Relaxed structures from a DFT study of N on O's site next to a vacancy of Zn in ZnO (P63mc)

They can include metastable forms, forms that only their symmetry keeps from distorting, and reference structures, such as a clean host or a free molecule. Many lattices were held, and may come from another functional. Learned potentials proposed many of the starting structures, and made any amorphous part.

A supercell with the defect (1 N, 69 O and 69 Zn atoms, charge -2, net moment 1 μB), relaxed in HSE06:
139
Lattice="0 11.2078 -5.2115 8.0885 -8.4059 -5.2115 -8.0885 -8.4059 -5.2115" pbc="T T T"
O 0 -9.362 -13.642
O -0.04 -3.709 -13.605
O 1.618 -6.521 -13.335
Zn 0.01 -7.464 -13.075
Zn 1.618 -4.656 -13.07
Zn -1.637 -4.673 -13.017
Zn -3.265 -1.851 -13.009
Zn -0.018 -1.848 -13.022
Zn 3.254 -1.847 -13.021
O -1.632 -10.28 -11.052
O -3.249 -7.475 -11.073
O -4.691 0.842 -11.111
O 1.618 0.941 -11.056
O -0.033 -13.065 -11.022
O 1.618 -10.299 -11.031
O -0.038 -7.504 -11.033
O 3.274 -7.504 -11.032
O -1.633 -4.682 -11.034
O 1.618 -4.621 -11.026
O -3.238 -1.905 -11.039
O -0.014 -1.849 -11.039
O 3.249 -1.849 -11.039
O -1.59 0.949 -11.044
O 4.825 0.948 -11.044
Zn 1.618 -6.539 -10.569
Zn -0.017 -14.99 -10.385
Zn 1.618 -12.184 -10.419
Zn -1.638 -12.139 -10.408
Zn -0.005 -9.356 -10.426
Zn -1.628 -6.556 -10.425
Zn -3.251 -3.751 -10.408
Zn -0.013 -3.73 -10.443
Zn 3.248 -3.73 -10.443
Zn -4.878 -0.898 -10.421
Zn -1.653 -0.916 -10.441
Zn 1.618 -0.929 -10.443
Zn 4.888 -0.916 -10.441
Zn -3.274 1.872 -10.427
Zn 0.004 1.887 -10.441
Zn 3.231 1.887 -10.44
Zn 6.509 1.873 -10.427
O -3.244 -9.325 -8.47
O -4.851 -6.548 -8.48
O 1.618 -6.543 -8.517
O -0.011 -3.738 -8.455
O 3.247 -3.738 -8.455
O -1.626 -0.937 -8.455
O 1.618 -0.934 -8.461
O 4.861 -0.937 -8.455
O 0.006 1.879 -8.458
O 3.229 1.879 -8.458
O 1.618 4.677 -8.46
O -1.642 -12.125 -8.428
O 1.618 -12.144 -8.431
O -0.007 -9.35 -8.44
O 3.243 -9.35 -8.44
O -1.627 -6.542 -8.442
O 4.863 -6.542 -8.442
O -6.471 -3.757 -8.417
O -3.248 -3.754 -8.43
O 6.483 -3.754 -8.429
O -4.853 -0.956 -8.431
O -3.215 1.877 -8.437
O 6.451 1.876 -8.437
O -4.814 4.696 -8.394
O -1.6 4.681 -8.439
O 4.835 4.681 -8.439
Zn 0.011 -7.465 -7.86
Zn 3.224 -7.466 -7.859
Zn 1.618 -4.687 -7.876
Zn -4.862 0.941 -7.863
Zn -4.881 -10.262 -7.774
Zn -1.65 -10.253 -7.802
Zn 1.618 -10.272 -7.825
Zn 4.885 -10.253 -7.802
Zn -3.255 -7.474 -7.802
Zn -4.859 -4.713 -7.784
Zn -1.622 -4.678 -7.821
Zn 4.857 -4.678 -7.821
Zn -6.471 -1.877 -7.805
Zn -3.241 -1.879 -7.82
Zn -0.006 -1.871 -7.849
Zn 3.242 -1.87 -7.849
Zn 6.476 -1.879 -7.82
Zn -1.614 0.934 -7.838
Zn 1.618 0.936 -7.845
Zn 4.85 0.934 -7.838
Zn -3.216 3.733 -7.805
Zn 0.009 3.743 -7.816
Zn 3.227 3.743 -7.817
Zn 1.618 6.55 -7.806
Zn -1.588 6.555 -7.797
O 0.019 -7.458 -5.868
O 3.217 -7.458 -5.867
N -6.471 -7.237 -5.9
O 1.618 -4.664 -5.887
O -0.002 -1.867 -5.877
O 3.237 -1.868 -5.877
O -1.604 0.93 -5.862
O 1.618 0.93 -5.876
O -0.162 9.248 -5.9
O -3.183 -7.457 -5.828
O 6.418 -7.457 -5.828
O -4.821 -4.661 -5.81
O -1.602 -4.663 -5.843
O 4.837 -4.663 -5.843
O -3.221 -1.875 -5.84
O -3.22 3.724 -5.822
O 0.012 3.727 -5.843
O 3.224 3.727 -5.843
O -1.615 6.501 -5.827
O 1.618 6.508 -5.833
Zn 1.618 -0.939 -5.252
Zn -4.836 -6.586 -5.173
Zn -1.59 -6.528 -5.208
Zn 1.618 -6.516 -5.227
Zn 4.825 -6.528 -5.208
Zn -3.215 -3.735 -5.197
Zn 0.014 -3.725 -5.227
Zn 3.221 -3.725 -5.227
Zn -4.848 -0.95 -5.214
Zn -1.608 -0.932 -5.22
Zn 4.843 -0.931 -5.22
Zn -3.225 1.85 -5.213
Zn 0.007 1.857 -5.221
Zn 3.228 1.857 -5.222
Zn -1.602 4.655 -5.196
Zn 1.618 4.663 -5.184
Zn 0.025 7.508 -5.209
O 0.014 -3.741 -3.265
O 3.221 -3.741 -3.264
O 1.618 -0.956 -3.304
O -1.609 -0.919 -3.258
O -0.002 1.858 -3.268
O -3.211 -3.72 -3.217
Zn 0.028 -1.856 -2.563
Zn -1.598 0.932 -2.59
Zn 1.618 0.858 -2.569
Zn 0.006 3.693 -2.572
